Relaxed point defects in Cu3In2GaSe6 (C2)

Each is one defect in a periodic cell, named by the atoms that it adds and removes. Nearby atoms may have rearranged, and its site needn't be the most stable one. Unless it was free, the lattice is the bulk crystal's, which may come from another functional.

Cu in place of one Ga atom (Cu19Ga5In12Se36, charge -1, atomic moments summing to 0.9 μB), relaxed in r2SCAN:
72
Lattice="0 11.4922 0 4.0352 0 -12.1763 -12.1607 5.7461 0.0171" pbc="T T T"
Se 2.135 1.478 -12.148
Cu -8.08 5.75 -12.138
Se -1.936 7.219 -12.129
Se -5.971 12.948 -12.13
Se -0.014 4.225 -10.281
Se -4.086 9.963 -10.278
Se -8.134 15.703 -10.272
Cu -2.041 2.883 -10.221
Cu -6.113 8.585 -10.248
Cu 1.997 8.626 -10.227
Ga 2.031 2.868 -10.14
Ga -2.051 8.609 -10.131
Ga -6.088 14.347 -10.14
Se -4.058 4.227 -10.05
Se -8.106 9.986 -10.035
Se -0.013 9.976 -10.041
Se -5.965 7.211 -8.255
Se 2.142 7.207 -8.272
Se -1.91 12.953 -8.264
In -8.109 5.742 -8.154
Cu -4.057 5.739 -8.172
In -0.001 5.739 -8.151
Cu -8.097 11.495 -8.154
In -4.053 11.475 -8.153
Cu 0.009 11.488 -8.156
Se 1.903 1.499 -8.116
Se -2.155 7.242 -8.096
Se -6.196 12.993 -8.095
Se -4.164 4.347 -6.199
Se -8.233 10.11 -6.183
Se -0.129 10.078 -6.201
In -2.021 2.866 -6.058
Cu -10.121 8.58 -6.062
In -6.11 8.619 -6.057
Cu -2.048 8.609 -6.08
In -10.14 14.36 -6.052
Cu -6.072 14.35 -6.079
Se 0.124 4.34 -5.952
Se -7.986 15.827 -5.96
Se -3.956 10.093 -5.94
Se -1.915 7.245 -4.069
Se -9.997 7.275 -4.054
Se -5.971 13.005 -4.062
In -4.066 5.749 -3.995
Cu -0.027 5.733 -3.971
Cu -8.147 5.763 -4.018
Cu -4.069 11.513 -3.986
In 0.082 11.541 -4.02
Se -6.212 7.21 -3.861
In -8.095 11.442 -3.914
Se -10.255 12.934 -3.877
Se -2.137 12.939 -3.884
Se -8.136 4.245 -2.121
Se 0.001 4.19 -2.145
Cu -10.13 8.62 -2.059
Se -4.056 9.969 -2.126
Ga -2.005 8.627 -2.041
Ga -6.102 14.379 -2.042
Cu -1.998 2.914 -1.938
Se -4.054 4.222 -1.873
Cu -6.094 8.666 -1.911
Se -8.119 9.938 -1.857
Se 0.018 9.985 -1.889
Cu -10.131 14.361 -1.922
In -0.01 5.694 -0.077
Se -10.291 7.275 -0.056
Cu -4.053 5.747 0.004
In -8.2 5.8 0.011
Se -2.145 7.24 -0.032
Cu -8.08 11.461 -0.023
In -4.057 11.495 -0.001
Se -6.202 12.994 -0.026

Cu in place of one In atom (Cu19Ga6In11Se36, charge -2), relaxed in r2SCAN:
72
Lattice="0 11.4922 0 4.0352 0 -12.1763 -12.1607 5.7461 0.0171" pbc="T T T"
Cu 0.067 5.776 -12.168
Se 2.14 1.495 -12.137
Se -1.899 7.218 -12.125
Se -6.122 12.861 -12.128
Cu -2.041 2.883 -10.252
Se -0.007 4.213 -10.292
Cu 1.994 8.575 -10.317
Se -4.088 9.963 -10.285
Se -8.138 15.695 -10.275
Cu -6.177 8.671 -10.233
Se -8.115 10.085 -10.178
Ga -6.102 14.289 -10.224
Ga 2.114 2.938 -10.133
Se -4.069 4.216 -10.051
Ga -2.047 8.619 -10.125
Se 0.003 9.965 -10.045
Se -5.97 7.218 -8.281
Se 2.146 7.209 -8.297
Se -1.916 12.951 -8.282
In -8.114 5.741 -8.178
Cu -4.062 5.742 -8.179
In 0.007 5.731 -8.174
Cu -8.097 11.466 -8.233
In -4.081 11.494 -8.168
Cu 0.019 11.503 -8.181
Se 1.914 1.516 -8.114
Se -2.151 7.241 -8.095
Se -6.212 13.005 -8.104
Se -4.175 4.346 -6.201
Se -8.23 10.109 -6.216
Se -0.119 10.101 -6.208
In -2.021 2.874 -6.085
Cu -10.14 8.615 -6.071
In -6.099 8.622 -6.087
Cu -2.028 8.606 -6.074
In 2.018 8.6 -6.096
Cu -6.098 14.359 -6.087
Se -3.949 10.098 -5.957
Se -8.01 15.853 -5.954
Se 0.107 4.365 -5.943
Se -1.906 7.253 -4.058
Se -5.975 12.989 -4.07
In -4.04 5.749 -3.992
Cu -8.138 5.758 -3.979
Se -10.038 7.257 -4.047
In -8.132 11.478 -3.984
Cu -4.06 11.5 -3.985
In -0.012 11.484 -3.986
Cu -0.009 5.714 -3.927
Se -6.206 7.206 -3.89
Se -10.268 12.961 -3.873
Se -2.152 12.971 -3.885
Se -8.129 4.217 -2.116
Se -4.054 9.963 -2.115
Se -0.007 4.334 -1.981
Ga -10.237 8.679 -2.029
Ga -6.074 14.368 -2.041
Cu -1.944 2.922 -1.934
Se -4.034 4.223 -1.872
Ga -2.026 8.542 -1.942
Cu -6.077 8.625 -1.921
Se 0.011 9.95 -1.885
Se -8.115 9.957 -1.866
Cu -10.118 14.318 -1.852
In -8.114 5.757 0.009
Se -1.99 7.117 -0.04
Se -10.263 7.238 -0.024
Cu -12.146 11.482 0.013
Cu -8.18 11.518 0.004
In -4.04 11.502 0.005
Cu 0.001 11.473 -0.002
Se -6.221 12.962 -0.043

Cu in place of one In atom (Cu19Ga6In11Se36, charge -1, atomic moments summing to 0.9 μB), relaxed in r2SCAN:
72
Lattice="0 11.4922 0 4.0352 0 -12.1763 -12.1607 5.7461 0.0171" pbc="T T T"
Cu 0.061 5.774 -12.167
Se 2.14 1.495 -12.147
Se -1.898 7.218 -12.133
Se -6.116 12.864 -12.128
Se -0.015 4.217 -10.289
Cu 1.992 8.574 -10.303
Se -4.088 9.97 -10.292
Se -8.14 15.696 -10.279
Cu -2.046 2.882 -10.248
Cu -6.177 8.679 -10.237
Se -8.122 10.089 -10.177
Ga -6.102 14.296 -10.212
Ga 2.094 2.93 -10.146
Ga -2.041 8.616 -10.128
Se -4.071 4.218 -10.049
Se 0.009 9.964 -10.04
Se -5.98 7.23 -8.295
Se 2.141 7.21 -8.284
Se -1.918 12.949 -8.282
In -8.117 5.736 -8.176
Cu -4.07 5.75 -8.181
In 0 5.732 -8.166
Cu -8.109 11.46 -8.232
In -4.081 11.494 -8.163
Cu 0.021 11.509 -8.18
Se 1.917 1.521 -8.119
Se -2.157 7.245 -8.097
Se -6.217 13.003 -8.106
Se -4.181 4.349 -6.207
Se -8.236 10.107 -6.221
Se -0.118 10.102 -6.209
In -2.028 2.871 -6.085
Cu -10.142 8.61 -6.069
In -6.096 8.625 -6.087
Cu -2.027 8.608 -6.073
In -10.141 14.355 -6.069
Cu -6.098 14.356 -6.084
Se -3.947 10.096 -5.956
Se -8.006 15.853 -5.952
Se 0.105 4.356 -5.941
Se -1.907 7.25 -4.055
Se -5.965 12.984 -4.07
Cu -8.139 5.752 -3.978
In -4.047 5.75 -3.999
Se -10.034 7.255 -4.048
In -8.125 11.486 -3.993
Cu -4.055 11.49 -3.978
In -0.011 11.486 -3.989
Cu -0.017 5.712 -3.93
Se -6.213 7.206 -3.894
Se -10.271 12.951 -3.872
Se -2.152 12.968 -3.88
Se -8.129 4.213 -2.113
Se -4.036 9.949 -2.107
Se -0.004 4.333 -1.978
Ga -10.224 8.681 -2.036
Ga -6.072 14.363 -2.043
Cu -1.948 2.931 -1.937
Se -4.037 4.225 -1.874
Ga -2.004 8.534 -1.944
Cu -6.07 8.629 -1.927
Se -8.108 9.962 -1.875
Se 0.02 9.951 -1.878
Cu -10.119 14.317 -1.86
In -8.113 5.754 0.01
Se -1.994 7.108 -0.017
Se -10.263 7.243 -0.03
Cu -12.136 11.49 0.017
Cu -8.173 11.518 -0.004
In -4.036 11.497 0.005
Se -6.216 12.962 -0.04
Cu -12.159 17.223 0.017

Ga in place of one Se atom (Cu18Ga7In12Se35, charge +1), relaxed in r2SCAN:
72
Lattice="0 11.4922 0 4.0352 0 -12.1763 -12.1607 5.7461 0.0171" pbc="T T T"
Se 2.147 1.457 -12.152
In -4.064 5.738 -12.156
Cu 0.008 5.754 -12.169
In -0.028 11.492 -12.168
Se -1.909 7.221 -12.099
Cu -4.055 11.521 -12.144
Se -5.959 13.002 -12.114
Se -0.051 4.223 -10.295
Se -4.09 9.978 -10.281
Cu -2.106 2.913 -10.208
Ga 1.965 2.852 -10.177
Cu -6.058 8.551 -10.151
Cu 2.016 8.681 -10.244
Se -8.127 15.759 -10.237
Ga -2.059 8.626 -10.118
Se -8.106 9.93 -10.109
Ga -6.113 14.383 -10.107
Se -4.105 4.287 -9.966
Se -0.016 9.981 -10.026
Cu -8.186 11.68 -8.513
Se 2.036 7.253 -8.276
Se -1.958 12.958 -8.268
Se 1.852 1.439 -8.158
In -0.115 5.75 -8.187
In -8.054 5.785 -8.102
Cu -4.175 5.87 -8.117
Se -2.213 7.287 -8.075
In -4.081 11.451 -8.127
Cu -0.081 11.467 -8.135
Se -6.24 12.983 -8.066
Se -6.049 7.422 -8.028
Ga -8.962 10.042 -6.917
Se -4.209 4.391 -6.206
Se -0.111 10.071 -6.179
Cu 1.638 2.664 -6.104
In -2.127 2.847 -6.065
Cu -2.037 8.622 -6.057
Cu -6.094 14.37 -6.051
In -10.115 14.353 -5.986
Se 0.007 4.398 -5.935
Se -3.933 10.102 -5.921
Se -7.997 15.853 -5.925
In -6.325 9.005 -5.78
In -7.841 11.186 -4.2
Se -1.886 7.257 -4.058
Se -5.92 13.024 -4.057
Cu -8.081 5.757 -3.964
In -4.063 5.783 -4.003
Se -9.978 7.281 -4.049
Cu -4.045 11.524 -3.986
In 0.01 11.504 -4
Cu 0.03 5.817 -3.948
Se -10.067 12.768 -3.937
Se -2.124 12.967 -3.859
Se -6.206 7.231 -3.83
Se -8.114 4.22 -2.111
Se -0.006 4.226 -2.127
Se -4.06 9.981 -2.117
Ga -2.013 8.642 -2.048
Ga -10.095 8.662 -1.989
Cu -10.074 14.282 -2.011
Ga -6.063 14.367 -2.041
Cu -2.02 2.897 -1.912
Se -4.032 4.248 -1.879
Cu -6.078 8.633 -1.878
Se 0.073 9.933 -1.908
Se -8.076 9.995 -1.825
In 0.009 5.795 -0.053
Se -10.249 7.234 -0.003
Se -2.142 7.265 -0.026
Se -6.193 13.009 -0.01
Cu -12.122 17.196 -0.008

Ga in place of one Se atom (Cu18Ga7In12Se35, charge -1), relaxed in r2SCAN:
72
Lattice="0 11.4922 0 4.0352 0 -12.1763 -12.1607 5.7461 0.0171" pbc="T T T"
In -8.05 11.485 -12.157
In -0.024 11.456 -12.156
Se -5.889 12.89 -12.151
Se 2.052 1.549 -12.112
In -4.066 5.679 -12.119
Se -1.946 7.224 -12.124
Ga -8.462 15.586 -10.59
Cu 1.734 8.512 -10.385
Se -0.022 4.231 -10.256
Se -4.128 9.962 -10.281
Cu -2.03 2.858 -10.225
Cu -6.124 8.585 -10.189
Ga -6.266 14.491 -10.189
Ga -2.128 8.602 -10.109
Ga 2.002 2.883 -10.029
Se -4.024 4.182 -10.024
Se -8.108 9.972 -10.02
Se -0.11 9.979 -10.011
In -8.103 5.601 -8.436
Se 2.21 7.275 -8.365
Se -1.896 12.926 -8.272
Cu -4.051 5.729 -8.18
In 0.041 5.806 -8.173
Se -5.956 7.191 -8.238
Cu -8.046 11.514 -8.154
In -4.088 11.508 -8.152
Se -2.153 7.234 -8.086
Cu 0.062 11.524 -8.131
Se -6.179 13.017 -8.103
Se 1.925 1.543 -8.037
Se -4.162 4.32 -6.206
Se -8.217 10.101 -6.202
Se -0.091 10.057 -6.219
In -2.001 2.882 -6.108
In -6.067 8.614 -6.106
Cu -2.021 8.601 -6.089
In -10.035 14.412 -6.1
Cu -6.112 14.356 -6.086
Se 0.125 4.393 -5.964
Cu -10.134 8.643 -6.03
Se -3.921 10.097 -5.952
Se -7.954 15.907 -5.98
Se -10.007 7.238 -4.053
Se -1.897 7.239 -4.082
Se -5.964 12.977 -4.08
In -4.049 5.731 -4.026
Cu -8.098 5.757 -4.006
Cu 0.011 5.753 -3.985
In -8.11 11.476 -3.997
Cu -4.048 11.507 -4.006
In 0.018 11.466 -4.033
Se -6.178 7.206 -3.897
Se -10.24 12.964 -3.92
Se -2.12 12.95 -3.905
Se -8.106 4.229 -2.129
Se 0.002 4.209 -2.13
Ga -2.032 8.584 -2.051
Se -4.045 9.969 -2.13
Ga -6.089 14.329 -2.054
Cu -2.016 2.882 -1.956
Ga -10.143 8.573 -2.016
Se -4.061 4.198 -1.903
Cu -6.035 8.594 -1.936
Se -8.086 9.904 -1.9
Se 0.04 9.914 -1.896
Cu -10.057 14.305 -1.909
Cu -0.144 0.118 -0.259
Se -2.185 7.097 -0.132
Cu -4.128 5.678 -0.003
Se -10.293 7.166 0.01
Cu -8.05 11.418 -0.029
Se -6.193 12.958 -0.031

Ga in place of one Se atom (Cu18Ga7In12Se35, charge -3), relaxed in r2SCAN:
72
Lattice="0 11.4922 0 4.0352 0 -12.1763 -12.1607 5.7461 0.0171" pbc="T T T"
Cu -0.084 5.707 -12.167
Se 2.102 1.581 -12.138
In -4.102 5.703 -12.074
Se -1.955 7.233 -12.123
In -8.066 11.525 -12.137
In 0.039 11.483 -12.142
Se -5.899 12.913 -12.139
Ga -8.401 15.628 -10.619
Cu 1.886 8.546 -10.303
Se -4.125 9.978 -10.259
Cu -2.016 2.877 -10.218
Se -0.024 4.251 -10.245
Cu -6.118 8.6 -10.158
Ga 1.996 2.891 -10.061
Ga -2.093 8.632 -10.106
Ga -6.329 14.507 -10.144
Se -4.023 4.175 -10.005
Se -8.112 9.991 -10.013
Se -0.04 9.953 -10.035
In -8.167 5.538 -8.479
Se 2.159 7.225 -8.334
Se -1.907 12.936 -8.261
Cu -4.062 5.754 -8.193
Se -5.998 7.177 -8.226
Cu 0.06 11.541 -8.2
Se 1.913 1.566 -8.057
In 0.038 5.745 -8.071
Se -2.151 7.229 -8.097
Cu -8.061 11.538 -8.148
In -4.086 11.494 -8.12
Se -6.162 13.003 -8.064
Se -0.098 10.053 -6.31
Se -4.174 4.341 -6.207
Se -8.228 10.108 -6.197
In -2.05 2.843 -6.062
In -6.073 8.617 -6.113
Cu -2.017 8.588 -6.093
In -10.049 14.41 -6.125
Cu -6.132 14.38 -6.074
Cu -10.124 8.617 -6.015
Se 0.084 4.303 -5.879
Se -3.915 10.085 -5.916
Se -7.98 15.918 -5.933
Se -1.898 7.248 -4.064
In 0.026 11.399 -4.066
Se -5.941 13.017 -4.057
Cu -8.118 5.757 -3.957
In -4.066 5.755 -4.022
Cu 0.013 5.761 -3.976
Se -10.018 7.239 -4.026
In -8.105 11.533 -4.019
Cu -4.059 11.506 -3.978
Se -6.198 7.227 -3.884
Se -2.119 12.925 -3.872
Se -10.258 12.999 -3.909
Se -8.127 4.233 -2.082
Se 0.005 4.238 -2.104
Se -4.035 9.974 -2.106
Cu -2.011 2.911 -1.966
Ga -10.095 8.629 -2.009
Ga -1.989 8.615 -2.028
Ga -6.097 14.358 -2.024
Se -4.07 4.225 -1.902
Cu -6.042 8.624 -1.923
Se -8.044 9.994 -1.919
Cu -10.136 14.349 -1.885
Se 0.022 10.019 -1.842
Se -2.193 7.139 -0.095
Cu -0.018 0.115 -0.01
Se -10.257 7.254 -0.006
Cu -8.047 11.447 0.002
Se -6.166 12.961 -0.016

Ga in place of one Se atom (Cu18Ga7In12Se35, charge -2, atomic moments summing to 0.6 μB), relaxed in r2SCAN:
72
Lattice="0 11.4922 0 4.0352 0 -12.1763 -12.1607 5.7461 0.0171" pbc="T T T"
Cu -0.081 5.704 -12.165
Se 2.084 1.573 -12.129
In -4.083 5.701 -12.086
Se -1.947 7.236 -12.114
In -8.056 11.512 -12.139
In 0.016 11.48 -12.142
Se -5.892 12.909 -12.134
Ga -8.409 15.627 -10.591
Cu 1.83 8.538 -10.327
Se -4.116 9.972 -10.262
Cu -2.019 2.874 -10.217
Se -0.019 4.247 -10.244
Cu -6.112 8.599 -10.167
Ga -2.099 8.623 -10.1
Ga -6.29 14.507 -10.149
Ga 2.005 2.889 -10.048
Se -4.017 4.187 -10.006
Se -8.104 9.987 -10.009
Se -0.065 9.971 -10.02
In -8.133 5.57 -8.432
Se 2.174 7.241 -8.329
Se -1.904 12.936 -8.26
Cu -4.056 5.749 -8.18
Se -5.975 7.191 -8.224
Cu 0.061 11.541 -8.171
In 0.031 5.779 -8.121
Se -2.151 7.24 -8.082
Cu -8.056 11.529 -8.14
In -4.083 11.501 -8.128
Se -6.167 13.007 -8.072
Se 1.919 1.563 -8.044
Se -0.094 10.072 -6.255
Se -4.174 4.338 -6.199
Se -8.226 10.107 -6.188
In -2.03 2.87 -6.082
In -6.073 8.62 -6.104
Cu -2.016 8.606 -6.083
In -10.049 14.412 -6.1
Cu -6.125 14.372 -6.071
Cu -10.134 8.633 -6.017
Se 0.102 4.36 -5.925
Se -3.92 10.093 -5.926
Se -7.972 15.912 -5.936
Se -1.899 7.25 -4.068
Se -5.958 12.998 -4.059
In -4.058 5.75 -4.016
Cu -8.113 5.761 -3.965
Cu 0.009 5.763 -3.979
Se -10.017 7.246 -4.031
In -8.114 11.507 -4
Cu -4.058 11.51 -3.983
In 0.014 11.451 -4.047
Se -6.191 7.221 -3.885
Se -2.125 12.947 -3.884
Se -10.251 12.984 -3.904
Se -8.121 4.235 -2.092
Se 0.008 4.231 -2.113
Se -4.04 9.975 -2.109
Cu -2.012 2.911 -1.96
Ga -10.12 8.606 -2
Ga -2.006 8.608 -2.036
Ga -6.095 14.352 -2.032
Se -4.066 4.222 -1.894
Cu -6.04 8.614 -1.924
Se -8.067 9.951 -1.899
Se 0.029 9.977 -1.888
Cu -10.109 14.334 -1.888
Cu -0.078 0.098 -0.106
Se -2.182 7.132 -0.106
Se -10.274 7.217 0.007
Cu -8.047 11.438 -0.002
Se -6.177 12.965 -0.018

Ga in place of one Cu atom (Cu17Ga7In12Se36, charge +2), loosely relaxed in r2SCAN:
72
Lattice="0 11.4922 0 4.0352 0 -12.1763 -12.1607 5.7461 0.0171" pbc="T T T"
In -4.081 5.748 -12.162
Se 2.147 1.494 -12.127
Se -1.919 7.218 -12.141
Se -5.935 12.973 -12.141
Cu -2.064 2.874 -10.252
Se -0.043 4.224 -10.303
Cu 2.011 8.629 -10.282
Se -4.061 9.961 -10.299
Se -8.145 15.72 -10.277
Cu -6.075 8.633 -10.23
Ga -6.114 14.399 -10.187
Ga 1.934 2.822 -10.11
Ga -2.023 8.598 -10.143
Se -8.114 9.985 -10.056
Se -4.067 4.221 -10.023
Se 0.009 9.963 -10.033
Se -5.963 7.207 -8.295
Se 2.112 7.218 -8.275
Se -1.915 12.97 -8.282
In -8.109 5.748 -8.152
In -0.088 5.676 -8.15
Cu -4.037 5.763 -8.17
In -3.98 11.42 -8.159
Cu -0.012 11.499 -8.174
Se 1.891 1.493 -8.084
Se -2.15 7.264 -8.093
Ga -8.129 11.495 -8.141
Se -6.187 12.991 -8.085
Se -4.182 4.346 -6.22
Se -8.232 10.08 -6.171
Se -0.126 10.091 -6.221
In -2.052 2.859 -6.065
Cu 1.974 2.853 -6.092
In -6.005 8.572 -6.096
Cu -2.028 8.609 -6.072
In -10.128 14.426 -5.986
Cu -6.081 14.362 -6.05
Se 0.094 4.347 -5.938
Se -3.928 10.105 -5.93
Se -7.974 15.855 -5.945
Se -1.927 7.246 -4.073
Se -10.016 7.255 -4.065
Se -5.951 13.003 -4.058
In -4.074 5.742 -4.007
Cu -0.051 5.742 -3.982
Cu -8.12 5.761 -3.984
Cu -4.061 11.507 -3.977
In -0.01 11.498 -4.013
Se -6.219 7.222 -3.894
In -8.113 11.573 -3.922
Se -10.3 12.945 -3.866
Se -2.155 12.954 -3.878
Se -8.125 4.236 -2.12
Se -0.026 4.21 -2.125
Ga -2.032 8.634 -2.062
Se -4.071 9.976 -2.126
Ga -10.132 8.621 -2.04
Ga -6.083 14.378 -2.026
Cu -2.036 2.873 -1.93
Se -4.047 4.224 -1.887
Cu -6.057 8.616 -1.93
Se -8.084 9.958 -1.889
Se 0.008 9.978 -1.888
Cu -10.128 14.383 -1.929
In 0.008 5.819 -0.089
Se -2.166 7.231 -0.054
Cu -4.061 5.734 -0.018
Se -10.268 7.246 -0.026
Cu -8.071 11.467 -0.012
In -4.04 11.482 0.005
Se -6.192 12.971 -0.037
Cu -12.156 17.232 0.009

In in place of one Se atom (Cu18Ga6In13Se35, charge +1), loosely relaxed in r2SCAN:
72
Lattice="0 11.4922 0 4.0352 0 -12.1763 -12.1607 5.7461 0.0171" pbc="T T T"
Cu 0.005 5.773 -12.156
Se 2.065 1.533 -12.066
In -4.042 5.703 -12.141
Se -1.911 7.238 -12.116
In -8.028 11.43 -12.15
In -8.323 15.62 -10.506
Se -0.028 4.269 -10.272
Cu 1.576 8.386 -10.251
Se -4.1 9.951 -10.251
Ga -6.085 14.243 -10.309
Cu -2.023 2.887 -10.214
Cu -6.102 8.578 -10.149
Ga -2.098 8.591 -10.094
Ga 1.995 2.932 -10.026
Se -4.065 4.179 -10.035
Se -8.091 9.971 -9.994
Se -0.084 10.036 -9.993
Se 2.184 7.222 -8.274
Se -1.923 12.958 -8.267
Cu -4.067 5.729 -8.185
In -8.348 5.792 -8.229
Se -6.035 7.124 -8.244
In -0.011 5.77 -8.132
Se -2.18 7.238 -8.072
Cu -8.033 11.509 -8.144
In -4.074 11.501 -8.134
Cu 0.019 11.543 -8.1
Se -6.184 13.027 -8.132
Se 1.792 1.677 -7.97
Se -4.166 4.337 -6.204
Se -8.202 10.131 -6.18
Se -0.11 10.08 -6.193
In -2.014 2.89 -6.083
In -6.092 8.598 -6.108
Cu -2.029 8.619 -6.081
Cu -6.097 14.361 -6.092
Se -3.95 10.084 -5.953
In -10.084 14.41 -6.046
Se -7.974 15.891 -5.984
Se 0.091 4.417 -5.911
Cu -10.132 8.73 -5.938
Se -1.899 7.266 -4.06
Se -5.946 13.018 -4.076
In -4.041 5.742 -4.019
Cu -8.081 5.75 -4.008
Se -9.984 7.25 -4.039
In -8.086 11.511 -3.98
Cu -4.06 11.506 -4.02
In 0.022 11.52 -4.028
Cu -0.008 5.78 -3.943
Se -6.176 7.205 -3.895
Se -10.242 12.96 -3.889
Se -2.139 12.951 -3.886
Se -8.106 4.237 -2.129
Se -0.008 4.195 -2.126
Ga -2.042 8.639 -2.067
Se -4.065 9.988 -2.13
Ga -10.114 8.61 -2.021
Ga -6.065 14.379 -2.048
Cu -2.026 2.862 -1.925
Se -4.021 4.246 -1.863
Cu -6.033 8.59 -1.939
Se -8.052 9.915 -1.909
Se 0.049 9.935 -1.872
Cu -10.069 14.328 -1.904
Cu -0.092 0.218 -0.344
Se -2.071 7.219 -0.067
Se -9.86 12.791 -0.066
Se -10.25 7.216 0.01
Cu -7.954 11.359 -0.007
In -4.089 11.486 -0.001
Se -6.192 13.002 -0.026

In in place of one Se atom (Cu18Ga6In13Se35, charge +3), relaxed in r2SCAN:
72
Lattice="0 11.4922 0 4.0352 0 -12.1763 -12.1607 5.7461 0.0171" pbc="T T T"
In -4.105 5.659 -12.05
Se -1.941 7.18 -12.149
Cu 3.663 11.23 -12.109
Se -5.935 12.974 -12.148
In -6.517 7.296 -11.982
Se -0.013 4.219 -10.316
Cu 2.031 8.65 -10.252
Se -4.052 9.967 -10.324
Cu -1.987 2.813 -10.221
Ga -2.014 8.569 -10.151
Se -8.066 15.68 -10.188
Ga 1.992 2.85 -10.115
Se -8.132 9.987 -10.1
Se 0.007 9.971 -10.056
Ga -6.015 14.291 -10.101
Se -3.971 4.123 -9.95
Cu -6.091 8.854 -9.833
Se 2.173 7.205 -8.318
Se -1.888 12.926 -8.269
Cu -3.983 5.702 -8.156
In 0.016 5.753 -8.193
Se -5.918 7.145 -8.23
Cu -8.087 11.481 -8.173
In -4.038 11.477 -8.154
Cu 0.017 11.473 -8.175
Se 1.898 1.488 -8.098
In -8.114 5.748 -8.079
Se -2.131 7.248 -8.105
Se -6.193 12.963 -8.066
Se -4.177 4.341 -6.197
Se -8.228 10.078 -6.222
Se -0.111 10.088 -6.22
In -2.028 2.884 -6.093
Cu 2.022 2.872 -6.1
Cu -2.011 8.613 -6.097
Cu -6.07 14.349 -6.07
In -10.122 14.366 -6.101
Se 0.122 4.35 -5.998
In -6.064 8.635 -6.041
Se -3.913 10.083 -5.961
Se -7.978 15.829 -5.91
Cu -0.033 5.831 -4.123
Se -10.015 7.276 -4.056
Se -1.935 7.268 -4.095
Se -5.95 12.991 -4.076
Cu -8.146 5.746 -3.968
In -4.076 5.752 -4.011
In -8.108 11.518 -4.04
Cu -4.061 11.494 -4.023
In -0.002 11.517 -4.043
Se -6.228 7.202 -3.88
Se -10.259 12.971 -3.9
Se -2.158 12.953 -3.91
Se -0.101 4.351 -2.242
Se -4.092 9.956 -2.166
Se -8.108 4.242 -2.092
Ga -2.042 8.622 -2.066
Ga -10.232 8.747 -2.107
Ga -6.068 14.361 -2.052
Cu -2.021 2.935 -2.004
Se -4.049 4.229 -1.89
Cu -6.104 8.611 -1.909
Se -8.119 9.969 -1.921
Se 0.027 9.964 -1.903
Cu -10.087 14.376 -1.94
In 0.007 5.812 -0.081
Cu -8.076 11.474 -0.053
Se -1.884 1.535 -0.013
Cu -4.037 5.742 -0.027
Se -2.163 7.259 -0.046
In -4.059 11.448 -0.038
Se -6.181 12.971 -0.044

In in place of one Se atom (Cu18Ga6In13Se35, charge -1), loosely relaxed in r2SCAN:
72
Lattice="0 11.4922 0 4.0352 0 -12.1763 -12.1607 5.7461 0.0171" pbc="T T T"
In -0.011 11.45 -12.154
Se -5.869 12.872 -12.16
Se 2.039 1.582 -12.123
In -4.062 5.673 -12.114
Se -1.949 7.228 -12.12
In -8.552 15.614 -10.672
Cu 1.563 8.355 -10.357
Se -0.019 4.231 -10.256
Se -4.144 9.965 -10.282
Cu -2.015 2.852 -10.228
Cu -6.126 8.578 -10.175
Ga -6.216 14.459 -10.173
Ga -2.154 8.602 -10.105
Ga 2.01 2.896 -10.025
Se -3.995 4.184 -10.016
Se -8.098 9.973 -10.02
Se -0.137 9.97 -10.007
In -8.127 5.63 -8.34
Se 2.199 7.24 -8.338
Se -1.898 12.924 -8.272
Cu -4.052 5.73 -8.177
In 0.022 5.789 -8.162
Se -5.957 7.188 -8.227
Cu -8.031 11.507 -8.156
Se -2.159 7.234 -8.082
In -4.077 11.491 -8.142
Cu 0.063 11.529 -8.139
Se -6.163 13 -8.083
Se 1.898 1.577 -8.021
Se -4.165 4.324 -6.203
Se -0.09 10.049 -6.244
Se -8.209 10.105 -6.199
In -2.01 2.88 -6.112
In -6.062 8.616 -6.099
Cu -2.02 8.595 -6.086
In -10.041 14.405 -6.091
Cu -6.102 14.352 -6.077
Se 0.108 4.395 -5.951
Cu -10.137 8.672 -6.018
Se -3.912 10.089 -5.94
Se -7.953 15.889 -5.928
Se -9.998 7.249 -4.061
Se -1.893 7.243 -4.077
In 0.027 11.476 -4.076
Se -5.951 12.972 -4.076
In -4.045 5.734 -4.024
Cu -8.101 5.763 -3.975
Cu 0.009 5.759 -3.981
In -8.104 11.485 -4.001
Cu -4.039 11.503 -3.999
Se -6.175 7.204 -3.895
Se -10.241 12.962 -3.91
Se -2.116 12.951 -3.909
Se -8.104 4.22 -2.116
Se 0.013 4.208 -2.136
Ga -2.02 8.597 -2.053
Se -4.038 9.966 -2.126
Ga -6.084 14.323 -2.051
Cu -2.012 2.896 -1.972
Ga -10.118 8.592 -2.033
Se -4.064 4.201 -1.905
Cu -6.022 8.589 -1.937
Se -8.062 9.91 -1.914
Se 0.052 9.94 -1.934
Cu -10.061 14.307 -1.899
Cu -0.125 0.251 -0.413
Se -2.183 7.066 -0.159
Cu -4.141 5.674 -0.002
Se -10.267 7.197 -0.007
Cu -8.03 11.409 -0.038
In -12.067 11.476 0.015
Se -6.18 12.953 -0.029
